Relaxed point defects in TcV4 (I4/m)

Each is one defect in a periodic cell, named by the atoms that it adds and removes. Nearby atoms may have rearranged, and its site needn't be the most stable one. Unless it was free, the lattice is the bulk crystal's, which may come from another functional.

One V vacancy (Tc12V47), relaxed in r2SCAN:
59
Lattice="-6.7059 6.7059 0 6.7059 0 8.9 13.4118 13.4118 17.7999" pbc="T T T"
V -0.592 2.031 1.427
V -1.338 3.993 2.944
V 1.375 2.71 2.991
V 0.642 4.711 4.443
V -1.992 6.061 4.452
V 3.993 1.354 5.937
V 2.707 5.349 5.93
Tc 0.003 6.719 5.946
Tc 3.348 3.35 7.415
V 4.705 6.066 7.408
V 1.976 7.405 7.464
V -0.592 8.737 7.473
V 5.291 4.037 8.9
V 2.691 5.378 8.9
V 4.023 8.082 8.9
Tc 0.003 13.391 8.9
V 7.362 4.636 10.341
V 1.976 7.405 10.336
V 4.705 6.066 10.392
V 6.056 8.709 10.386
Tc 3.332 10.05 10.366
Tc 6.705 6.705 11.871
V 3.993 8.063 11.854
V 8.063 9.413 11.866
V 5.348 10.706 11.867
V 2.701 12.051 11.857
V 4.713 12.767 13.348
V 8.705 7.347 13.366
V 6.055 8.697 13.359
Tc 3.356 10.06 13.351
V 7.348 11.417 13.357
V 10.699 8.063 14.846
V 8.081 9.416 14.808
V 9.407 12.051 14.843
Tc 6.705 13.411 14.829
V 5.368 10.699 14.855
Tc 10.038 10.05 16.334
V 11.404 12.773 16.31
V 8.692 14.043 16.313
V 6.056 15.414 16.314
V 7.362 11.342 16.359
V 12.041 10.705 17.8
V 9.432 12.052 17.8
Tc 13.401 13.4 17.8
V 10.718 14.776 17.8
V 8.054 16.116 17.8
V 14.062 11.426 19.29
V 11.404 12.773 19.29
V 8.692 14.043 19.287
Tc 10.054 16.761 19.285
Tc 13.415 13.425 20.754
V 10.699 14.766 20.763
V 9.413 18.761 20.77
V 15.411 14.053 22.234
V 12.76 15.403 22.241
Tc 10.062 16.766 22.249
V 14.769 16.119 23.733
V 12.054 17.412 23.733
V 14.062 18.132 25.209

One Tc vacancy (Tc11V48), relaxed in r2SCAN:
59
Lattice="-6.7059 6.7059 0 6.7059 0 8.9 13.4118 13.4118 17.7999" pbc="T T T"
V -0.62 1.933 1.42
V 1.348 2.699 2.949
V -1.354 4.002 2.976
Tc 3.353 3.353 4.45
V 0.645 4.701 4.475
V -2.005 6.061 4.475
V 4.007 1.348 5.951
V 2.699 5.358 5.951
Tc 0 6.706 5.955
Tc 3.353 3.353 7.411
V 4.706 6.061 7.408
V 1.933 7.325 7.48
V -0.62 8.639 7.48
V 5.36 3.982 8.9
V 2.747 5.33 8.9
Tc 6.706 6.706 8.9
V 3.982 8.051 8.9
V 1.376 9.453 8.9
V 1.933 7.325 10.32
V 7.351 4.706 10.392
V 4.706 6.061 10.392
V 6.061 8.706 10.392
Tc 3.353 10.059 10.389
V 5.358 10.713 11.849
Tc 6.706 6.706 11.886
V 4.002 8.06 11.876
V 8.06 9.41 11.876
V 2.704 12.058 11.876
Tc 10.059 10.059 13.35
V 7.351 11.407 13.325
V 4.701 12.767 13.325
V 8.711 7.351 13.375
V 6.061 8.711 13.375
V 10.707 8.06 14.824
V 5.352 10.707 14.824
V 9.41 12.058 14.824
Tc 6.706 13.412 14.814
V 8.054 9.405 14.851
Tc 10.059 10.059 16.311
V 7.351 11.412 16.308
V 8.706 14.056 16.308
V 6.061 15.412 16.308
V 11.479 12.792 16.38
V 12.036 10.665 17.8
V 9.43 12.066 17.8
V 10.665 14.788 17.8
V 8.051 16.135 17.8
V 14.031 11.479 19.22
V 11.479 12.792 19.22
V 8.706 14.056 19.292
Tc 10.059 16.765 19.289
Tc 13.412 13.412 20.745
V 10.713 14.76 20.749
V 9.405 18.769 20.749
V 15.417 14.057 22.225
V 12.767 15.417 22.225
V 14.766 16.116 23.724
V 12.063 17.419 23.751
V 14.031 18.185 25.28
